Relaxed point defects in CuSmO2 (R-3m)

Each is one defect in a periodic cell, named by the atoms that it adds and removes. Nearby atoms may have rearranged, and its site needn't be the most stable one. Unless it was free, the lattice is the bulk crystal's, which may come from another functional.

One interstitial O atom (Cu3O7Sm3, net moment 2 μB), relaxed in r2SCAN with the lattice free:
13
Lattice="0 -2.1847 5.7183 -5.4874 -3.1824 0.0353 5.4874 -3.1822 0.0353" pbc="T T T"
Cu -1.619 -3.14 0.049
Cu 1.657 -3.14 0.049
Cu 0.019 -0.072 0.016
O 0.019 -6.278 1.911
O -1.751 -3.296 1.867
O 1.789 -3.296 1.867
Sm -3.646 -4.287 2.802
Sm 3.684 -4.287 2.802
Sm 0.019 -4.275 3.177
O 0.019 -1.993 3.92
O -1.94 -5.414 3.962
O 1.978 -5.414 3.962
O 0.019 -4.239 5.588
